Relaxed surfaces of Sc4In2O (I4/mmm)

Miller indices refer to the conventional cell with roughly a = 4.4 Å, c = 15.3 Å. A slab's termination, or an adsorbate's site, needn't be the most stable one. Unless it was free, the lattice is the bulk crystal's, which may come from another functional.

A (001) slab with N added as an adsorbate (In4NO2Sc8), relaxed in RPBE with the first 10 atoms held:
15
Lattice="4.3887 4.3887 0 -4.3887 4.3887 0 0 0 19.9029" pbc="T T F"
Sc 0 0 6.36
Sc 0 4.389 6.36
In -2.194 2.194 6.458
In 2.194 2.194 6.458
O 0 0 8.701
Sc 0 2.194 8.701
Sc -2.194 4.389 8.701
O 0 4.389 8.701
Sc 2.194 4.389 8.701
Sc 0 6.583 8.701
N 0 6.583 10.912
In -1.974 2.195 11.014
In 1.974 2.195 11.014
Sc 0 4.563 11.093
Sc 0 8.604 11.092
